Relaxed structures from a DFT study of C on Ga's site at the As core of the 90° Shockley partial in GaAs (F-43m)

They can include metastable forms and reference structures, such as a clean host or a free molecule. Learned potentials proposed many of the starting structures, and made any amorphous part.

The defect in the dipole's cell (As288CGa287, net moment 1 μB), relaxed in r2SCAN:
576
Lattice="19.6274 -19.6999 0.0151 21.968 19.6999 -0.0305 0 0 16.0337" pbc="T T T"
As 10.986 -10.311 0.01
As 17.956 -10.297 0.004
As 24.893 -10.227 0.003
Ga 20.28 -9.458 0.005
As 20.327 -6.996 0.009
As 27.228 -6.973 0.007
Ga 15.707 -6.164 0
Ga 22.647 -6.159 0.007
Ga 29.535 -6.181 0.02
Ga 8.608 -6.136 0.009
As 8.516 -3.672 0.011
As 15.837 -3.703 -0.001
As 22.77 -3.701 0.012
As 29.611 -3.733 0.033
Ga 3.816 -2.868 0.002
Ga 18.199 -2.884 0.007
Ga 25.09 -2.862 0.007
As 18.532 -0.437 0.007
As 25.376 -0.41 0.01
Ga 20.858 0.416 -0.004
As 21.14 2.865 0.004
As 28.107 2.86 0.019
As 14.356 2.995 -0.004
Ga 16.645 3.743 0.002
Ga 23.471 3.705 0.008
As 30.578 6.096 0.028
As 16.714 6.178 0.005
As 23.582 6.162 0.002
Ga 32.936 6.881 -0.018
Ga 19.01 6.985 -0.002
Ga 25.911 6.981 0.007
As 12.137 9.42 -0.015
As 19.03 9.431 -0.006
As 25.949 9.442 -0.005
Ga 14.434 10.206 0.022
Ga 21.325 10.264 -0.011
Ga 28.278 10.256 0.002
As 21.287 12.722 -0.023
As 28.254 12.722 -0.015
Ga 16.702 13.406 -0.016
Ga 23.589 13.544 -0.023
Ga 31.92 -2.968 0.121
As 3.448 -0.415 0.059
Ga 7.904 0.413 0.06
Ga 30.51 3.614 0.064
As 14.409 12.64 0.054
Ga 13.899 0.611 0.26
As 32.392 -0.556 0.377
Ga 11.634 0.61 1.324
As 34.881 -0.465 1.505
Ga 12.186 -6.077 1.94
As 12.247 -3.587 1.856
Ga 35.166 -2.941 1.917
Ga 39.21 0.435 1.933
As 10.968 2.932 1.9
Ga 8.713 7.029 1.949
As 20.004 16.002 1.949
As 21.92 19.273 1.933
As 16.998 -16.819 2.008
Ga 19.3 -15.987 2.005
As 19.17 -13.541 2.005
As 26.054 -13.495 1.989
Ga 14.458 -12.799 1.999
Ga 21.476 -12.714 2.004
As 14.466 -10.306 1.998
As 21.445 -10.262 2.006
As 28.326 -10.238 1.993
Ga 16.798 -9.462 2.009
Ga 30.638 -9.477 2.003
Ga 9.826 -9.426 2.015
Ga 23.749 -9.429 2.008
As 16.845 -6.989 2.018
As 23.783 -6.979 2.01
As 30.644 -7.046 2.011
As 9.839 -6.925 2.007
Ga 19.183 -6.169 2.015
Ga 26.09 -6.166 2.007
As 5.032 -3.672 2.014
As 19.312 -3.707 2.025
As 26.183 -3.713 2.008
Ga 21.651 -2.868 2.017
Ga 28.489 -2.918 2.016
Ga 14.688 -2.831 1.984
As 28.768 -0.468 1.964
As 21.929 -0.415 2.025
Ga 17.499 0.408 2.035
Ga 24.261 0.435 2.006
As 4.244 2.877 1.992
As 17.717 2.862 2.009
As 24.611 2.879 2.018
Ga 34.158 3.401 1.964
Ga 20.023 3.692 2.012
Ga 26.978 3.692 2.032
Ga 6.496 3.766 1.959
Ga 13.214 3.821 1.976
As 34.115 5.956 1.951
As 20.132 6.147 2.004
As 13.272 6.239 2.003
As 27.074 6.156 2.016
Ga 29.428 6.94 2.036
Ga 15.58 6.979 2.009
Ga 22.439 6.986 2.006
As 15.59 9.413 2.016
As 22.477 9.445 1.995
As 29.463 9.427 2.008
Ga 17.884 10.225 2.005
Ga 24.791 10.273 1.998
As 17.851 12.668 1.999
As 24.768 12.734 1.985
Ga 20.12 13.537 1.973
Ga 27.086 13.565 1.991
Ga 22.286 16.82 1.956
Ga 32.928 -6.225 2.091
Ga 7.354 -2.805 2.055
As 15.198 -0.413 2.068
Ga 4.641 0.429 2.05
As 31.689 2.724 2.082
As 32.902 -3.773 2.175
As 7.03 -0.348 2.196
Ga 31.087 0.312 2.292
As 11.761 -0.373 3.659
Ga 35.82 0.427 3.78
Ga 11.189 -2.771 3.914
As 38.156 -0.437 3.925
Ga 27.68 0.396 3.947
Ga 9.86 3.811 3.931
As 9.851 6.241 3.947
As 20.444 -16.825 4.008
Ga 22.734 -15.991 4.013
As 15.684 -13.544 4.007
As 22.621 -13.542 4.01
Ga 18.005 -12.721 4.009
Ga 24.912 -12.715 4.007
As 10.994 -10.311 4.005
As 17.98 -10.264 4.011
As 24.875 -10.27 4.01
Ga 27.171 -9.468 4.002
Ga 13.309 -9.42 3.994
Ga 20.299 -9.442 4.012
As 20.341 -6.986 4.015
As 27.175 -7.036 4.011
As 13.332 -6.924 3.979
Ga 29.485 -6.319 4.012
Ga 22.657 -6.153 4.014
Ga 15.689 -6.13 4.02
Ga 8.683 -6.025 4.018
As 29.481 -3.908 4.003
As 15.786 -3.66 4.035
As 22.779 -3.698 4.016
As 36.253 -3.74 3.967
As 8.705 -3.511 4.024
Ga 3.791 -2.878 4.002
Ga 18.171 -2.864 4.029
Ga 25.097 -2.87 4.013
As 3.435 -0.423 3.997
As 25.364 -0.418 4.005
Ga 1.103 0.421 3.961
As 28.151 2.828 4.031
As 35.442 2.844 3.983
As 14.288 2.872 3.965
As 21.146 2.868 4.021
As 7.576 2.998 3.988
Ga 16.587 3.679 4.007
Ga 23.476 3.709 4.02
Ga 37.763 3.705 3.967
As 16.687 6.13 4.01
As 30.599 6.07 4.049
As 23.592 6.17 4.012
Ga 32.953 6.878 3.972
Ga 12.143 7.027 4.005
Ga 18.989 6.952 4.008
Ga 25.922 6.998 4.014
As 19.023 9.402 4.003
As 12.139 9.454 4.011
As 25.97 9.466 4.002
Ga 14.449 10.206 4.02
Ga 21.315 10.255 3.995
Ga 28.305 10.298 4.002
As 14.437 12.637 4.046
As 21.28 12.714 3.979
As 28.311 12.783 3.991
Ga 16.699 13.502 3.987
Ga 23.58 13.536 3.983
As 23.462 15.992 3.965
Ga 18.877 16.809 3.968
As 18.506 -0.417 4.09
Ga 14.063 0.402 4.06
Ga 20.854 0.418 4.059
Ga 30.584 3.577 4.099
Ga 31.696 -3.029 4.196
Ga 8.061 0.61 4.272
As 31.179 -0.635 4.685
Ga 10.315 0.602 5.342
As 28.912 -0.605 5.801
As 34.829 -0.482 5.79
Ga 39.301 0.432 5.933
As 10.942 2.926 5.912
As 16.97 -16.822 6.006
Ga 19.277 -15.993 6.013
As 19.169 -13.54 6.017
As 26.047 -13.499 6.026
Ga 14.512 -12.713 6.012
Ga 21.476 -12.719 6.018
As 21.444 -10.264 6.019
As 28.318 -10.251 6.007
As 14.494 -10.245 6.001
Ga 30.62 -9.471 6.034
Ga 9.829 -9.427 6.013
Ga 16.825 -9.432 6.014
Ga 23.746 -9.436 6.014
As 16.868 -6.971 6.012
As 23.776 -6.987 6.02
As 30.618 -7.043 6.041
As 9.839 -6.927 6.018
Ga 19.204 -6.156 6.02
Ga 26.083 -6.189 6.02
Ga 12.184 -6.075 6.004
As 5.004 -3.697 6.003
As 19.336 -3.7 6.02
As 26.16 -3.743 6.024
As 12.236 -3.582 6.005
Ga 28.466 -3.008 5.997
Ga 21.678 -2.865 6.028
Ga 35.104 -2.943 5.964
Ga 7.317 -2.828 6.008
As 22.008 -0.418 6.041
Ga 4.467 0.423 6.036
Ga 24.343 0.434 6.039
As 4.234 2.882 6.008
As 17.694 2.858 6.02
As 24.627 2.883 6.023
Ga 13.233 3.723 5.976
Ga 20.012 3.685 6.02
Ga 26.989 3.691 6.013
Ga 34.241 3.674 6.022
Ga 6.499 3.762 6.019
As 20.124 6.144 6.016
As 34.163 6.135 5.996
As 13.258 6.17 5.996
As 27.082 6.157 6.015
Ga 8.712 7.012 5.969
Ga 15.561 6.957 6.01
Ga 22.434 6.982 6.011
Ga 29.431 6.959 6.029
As 15.584 9.395 6.018
As 22.472 9.441 6.002
As 29.462 9.439 6.008
Ga 17.876 10.223 5.997
Ga 24.786 10.265 6.002
As 17.853 12.67 5.978
As 24.756 12.724 5.991
Ga 20.131 13.523 5.987
Ga 27.073 13.547 5.987
As 20.033 15.979 5.971
Ga 22.307 16.823 5.976
As 22.009 19.284 5.957
Ga 32.92 -6.293 6.065
As 32.896 -3.866 6.113
Ga 14.649 -2.8 6.062
As 6.761 -0.411 6.089
Ga 17.331 0.414 6.089
As 31.917 2.807 6.114
As 14.934 -0.346 6.206
Ga 32.604 0.421 6.344
As 10.188 -0.4 7.66
Ga 35.956 0.371 7.793
As 36.26 -3.805 7.95
Ga 10.827 -2.796 7.915
As 38.253 -0.445 7.936
Ga 9.873 3.778 7.932
As 20.431 -16.824 8.024
Ga 22.722 -15.991 8.026
As 15.684 -13.542 8.019
As 22.628 -13.535 8.024
Ga 18.003 -12.716 8.024
Ga 24.91 -12.671 8.019
As 10.992 -10.27 8.03
As 17.98 -10.255 8.024
As 24.89 -10.228 8.021
Ga 13.323 -9.43 8.012
Ga 20.301 -9.434 8.025
Ga 27.194 -9.421 8.012
As 13.366 -6.955 7.99
As 20.346 -6.975 8.029
As 27.223 -6.975 8.026
Ga 15.716 -6.151 8.021
Ga 29.529 -6.179 8.044
Ga 8.609 -6.14 8.028
Ga 22.667 -6.146 8.03
As 8.512 -3.674 8.031
As 15.845 -3.693 8.02
As 22.801 -3.687 8.035
As 29.596 -3.724 8.041
Ga 3.818 -2.869 8.024
Ga 18.21 -2.876 8.03
Ga 25.131 -2.855 8.037
As 18.55 -0.43 8.033
As 25.566 -0.416 7.983
Ga 1.117 0.421 8.037
Ga 20.884 0.416 8.029
Ga 27.984 0.414 7.995
As 35.448 2.803 7.995
As 7.627 2.885 8
As 21.147 2.867 8.023
As 28.199 2.862 7.996
As 14.354 2.996 8.014
Ga 16.641 3.748 8.02
Ga 23.478 3.707 8.022
Ga 37.75 3.699 7.993
As 30.608 6.102 8.026
As 9.841 6.211 7.969
As 16.71 6.183 8.02
As 23.585 6.165 8.018
Ga 32.946 6.94 8.006
Ga 12.139 6.993 8
Ga 19.004 6.994 8.015
Ga 25.916 6.979 8.017
As 12.136 9.424 8.013
As 19.025 9.442 8.011
As 25.951 9.442 8.01
Ga 14.444 10.189 8.023
Ga 21.324 10.266 8.007
Ga 28.279 10.261 8.012
As 14.432 12.616 8.043
As 21.289 12.718 7.998
As 28.252 12.726 8
Ga 16.708 13.457 7.979
Ga 23.589 13.545 7.997
As 23.483 16.001 7.987
Ga 18.872 16.792 7.969
As 3.461 -0.416 8.085
Ga 7.891 0.409 8.08
Ga 30.603 3.615 8.075
Ga 31.923 -3.025 8.176
Ga 13.892 0.611 8.28
As 32.521 -0.638 8.587
Ga 11.631 0.609 9.336
As 34.791 -0.638 9.683
As 12.247 -3.585 9.874
As 10.968 2.931 9.918
As 16.968 -16.83 10.022
Ga 19.272 -15.991 10.029
As 19.169 -13.539 10.027
As 26.049 -13.497 10.009
Ga 14.468 -12.762 10.024
Ga 21.476 -12.712 10.027
As 14.474 -10.278 10.023
As 21.452 -10.257 10.027
As 28.314 -10.243 10.014
Ga 30.618 -9.477 10.03
Ga 9.831 -9.425 10.048
Ga 16.808 -9.445 10.03
Ga 23.757 -9.419 10.03
As 16.856 -6.975 10.038
As 23.801 -6.967 10.033
As 30.617 -7.048 10.043
As 9.841 -6.924 10.032
Ga 19.196 -6.158 10.035
Ga 12.187 -6.074 9.963
Ga 26.11 -6.144 10.033
As 5.025 -3.672 10.04
As 19.333 -3.696 10.044
As 26.231 -3.689 10.041
Ga 35.142 -3.053 9.969
Ga 21.679 -2.858 10.038
Ga 14.689 -2.828 10.002
As 22.017 -0.411 10.028
Ga 24.395 0.422 10.003
Ga 39.25 0.418 9.985
As 4.241 2.875 10.014
As 17.717 2.868 10.024
As 24.64 2.876 10.015
Ga 34.128 3.54 9.999
Ga 20.024 3.698 10.025
Ga 27.006 3.675 10.018
Ga 6.493 3.763 9.979
Ga 13.213 3.821 9.993
As 34.11 6.044 9.998
As 27.089 6.146 10.014
As 13.272 6.239 10.022
As 20.13 6.153 10.018
Ga 8.706 7.025 9.97
Ga 15.58 6.982 10.027
Ga 22.439 6.99 10.022
Ga 29.436 6.954 10.03
As 15.588 9.414 10.034
As 29.465 9.436 10.015
As 22.474 9.45 10.016
Ga 17.875 10.245 10.017
Ga 24.79 10.273 10.013
As 17.837 12.692 10.011
As 24.763 12.735 10.007
Ga 20.121 13.523 10.001
Ga 27.083 13.564 10.011
As 20.015 15.973 9.982
Ga 22.288 16.816 9.987
As 21.951 19.271 9.993
Ga 32.926 -6.335 10.082
Ga 28.548 -2.885 10.065
Ga 7.348 -2.808 10.077
As 15.199 -0.41 10.083
As 28.939 -0.442 10.075
Ga 4.627 0.425 10.089
Ga 17.498 0.413 10.05
As 31.702 2.779 10.118
As 32.917 -3.933 10.165
As 7.019 -0.351 10.221
Ga 31.265 0.349 10.42
As 11.76 -0.372 11.671
Ga 11.189 -2.77 11.932
As 38.018 -0.459 11.901
Ga 9.86 3.811 11.947
As 20.444 -16.827 12.025
Ga 22.733 -15.987 12.032
As 15.654 -13.583 12.024
As 22.626 -13.536 12.031
Ga 17.981 -12.742 12.028
Ga 24.918 -12.699 12.027
As 10.996 -10.319 12.049
As 17.972 -10.28 12.029
As 24.892 -10.248 12.031
Ga 13.307 -9.424 12.025
Ga 20.294 -9.448 12.031
Ga 27.19 -9.426 12.024
As 20.347 -6.988 12.033
As 27.218 -6.982 12.037
As 13.333 -6.927 12.002
Ga 15.688 -6.132 12.04
Ga 22.666 -6.147 12.035
Ga 8.682 -6.026 12.039
As 36.238 -3.752 12.035
As 22.805 -3.691 12.038
As 8.704 -3.512 12.043
Ga 3.781 -2.878 12.034
Ga 18.173 -2.863 12.04
Ga 25.132 -2.854 12.046
As 3.414 -0.425 12.045
As 25.456 -0.407 12.043
Ga 35.557 0.296 12.028
Ga 1.071 0.414 12.033
Ga 20.876 0.416 12.044
As 35.366 2.758 11.98
As 14.289 2.873 11.98
As 21.154 2.868 12.025
As 7.578 2.997 12.004
Ga 16.587 3.684 12.023
Ga 23.488 3.703 12.022
Ga 37.699 3.654 11.983
As 16.686 6.137 12.03
As 9.85 6.24 11.964
As 23.597 6.166 12.019
Ga 32.953 6.865 12.037
Ga 12.142 7.027 12.023
Ga 18.987 6.959 12.021
Ga 25.928 6.989 12.017
As 19.017 9.41 12.014
As 12.138 9.452 12.027
As 25.972 9.459 12.012
Ga 14.451 10.195 12.047
Ga 21.31 10.259 12.021
Ga 28.305 10.294 12.018
As 21.269 12.719 12.016
As 28.311 12.78 12.008
Ga 16.688 13.501 12.02
Ga 23.572 13.536 12.008
As 23.45 15.993 12.002
Ga 18.853 16.814 11.973
Ga 29.524 -6.197 12.05
As 29.595 -3.757 12.068
As 15.788 -3.66 12.05
As 18.521 -0.416 12.091
Ga 14.061 0.403 12.073
Ga 27.804 0.424 12.06
As 28.135 2.867 12.05
Ga 30.528 3.653 12.098
As 30.584 6.12 12.057
As 14.435 12.616 12.072
Ga 31.874 -2.937 12.152
As 32.468 -0.592 12.319
Ga 8.062 0.608 12.29
Ga 10.318 0.604 13.356
Ga 39.103 0.403 13.933
As 10.944 2.926 13.928
As 16.967 -16.84 13.997
Ga 19.277 -16.003 14.02
As 19.158 -13.552 14.031
As 26.052 -13.493 14.042
Ga 14.45 -12.804 14.033
Ga 21.469 -12.719 14.035
As 14.466 -10.311 14.022
As 21.445 -10.264 14.036
As 28.325 -10.24 14.023
Ga 16.798 -9.47 14.031
Ga 30.626 -9.452 14.042
Ga 9.828 -9.429 14.041
Ga 23.751 -9.422 14.032
As 16.853 -7 14.028
As 23.794 -6.97 14.04
As 9.838 -6.93 14.04
Ga 19.19 -6.173 14.033
Ga 12.182 -6.078 14.023
Ga 26.105 -6.145 14.041
As 5.006 -3.701 14.023
As 19.325 -3.713 14.031
As 12.236 -3.584 14.02
Ga 21.666 -2.872 14.034
Ga 7.317 -2.828 14.026
As 21.984 -0.423 14.038
Ga 24.308 0.434 14.026
As 4.241 2.884 14.022
As 17.698 2.858 14.032
As 24.612 2.883 14.036
Ga 34.138 3.373 14.043
Ga 13.236 3.721 13.991
Ga 20.018 3.683 14.027
Ga 26.966 3.708 14.043
Ga 6.504 3.768 14.033
As 34.12 5.94 14.048
As 20.127 6.143 14.026
As 13.26 6.168 14.011
As 27.071 6.167 14.034
Ga 8.716 7.021 13.983
Ga 15.561 6.96 14.035
Ga 22.438 6.976 14.023
As 22.473 9.436 14.019
As 29.458 9.444 14.03
Ga 17.877 10.215 14.017
Ga 24.788 10.258 14.017
As 17.845 12.658 14.004
As 24.757 12.718 14.007
Ga 20.108 13.547 14.02
Ga 27.074 13.541 14.005
As 19.986 16.016 14.009
Ga 22.272 16.832 14.005
As 21.881 19.282 14.011
As 30.637 -7.02 14.054
Ga 32.938 -6.259 14.087
As 32.946 -3.84 14.131
As 26.221 -3.693 14.054
Ga 28.535 -2.875 14.064
Ga 35.158 -2.86 14.065
Ga 14.649 -2.801 14.076
As 6.766 -0.411 14.11
As 28.895 -0.439 14.089
Ga 4.476 0.425 14.059
Ga 17.335 0.413 14.092
As 31.682 2.748 14.112
Ga 29.418 6.966 14.055
As 15.581 9.399 14.051
As 14.936 -0.347 14.216
Ga 31.295 0.298 14.226
As 34.832 -0.406 14.333
As 10.199 -0.399 15.675
Ga 10.831 -2.796 15.93
Ga 9.875 3.78 15.946
As 20.439 -16.823 16.029
Ga 22.729 -15.989 16.036
As 15.637 -13.638 16.032
As 22.629 -13.534 16.037
Ga 17.967 -12.768 16.036
Ga 24.912 -12.669 16.033
Ga 13.311 -9.456 16.023
Ga 27.197 -9.419 16.027
As 13.359 -6.974 16.004
As 36.235 -3.869 15.998
As 37.905 -0.343 15.993
C 35.91 0.282 15.97
Ga 1.097 0.421 16.03
Ga 27.705 0.424 16.008
As 35.524 2.408 16.009
As 7.631 2.887 16.015
Ga 37.752 3.584 15.996
As 9.844 6.213 15.982
Ga 12.142 6.99 16.012
As 23.48 16.001 15.996
Ga 18.776 16.833 16.005
